Relaxed structures: Ag3Sn with Cu on 4 of 18 Ag sites and Zn on 1 of 6 Sn sites

The cell and atoms relaxed within their starting symmetry. The learned potential PET-MAD chose the sites of any additives.

The crystal (Ag14Cu4Sn5Zn), relaxed in r2SCAN:
24
Lattice="6.8763 0.014 -0.0546 3.1732 6.8367 0.0636 0.4894 1.6721 8.924" pbc="T T T"
Ag 4.392 5.036 0.293
Ag 2.197 3.158 0.455
Sn 6.245 2.85 0.909
Ag 4.035 1.016 1.273
Ag 1.247 0.683 1.763
Sn 9.089 5.669 2.103
Ag 6.282 5.438 2.619
Ag 4.071 3.477 2.774
Ag 8.131 3.097 3.212
Ag 5.802 1.297 3.654
Zn 3.078 1.127 4.019
Ag 4.121 6.14 4.299
Cu 8.054 5.745 4.725
Sn 6.072 3.848 5.08
Ag 2.986 3.662 5.409
Cu 0.94 1.748 5.667
Cu 4.814 1.637 6.145
Ag 6.027 6.575 6.383
Sn 2.847 6.368 6.81
Cu 7.743 4.47 7.127
Ag 4.887 4.195 7.639
Sn 2.67 2.284 7.839
Ag 6.702 2.055 8.186
Ag 7.689 7.026 8.686
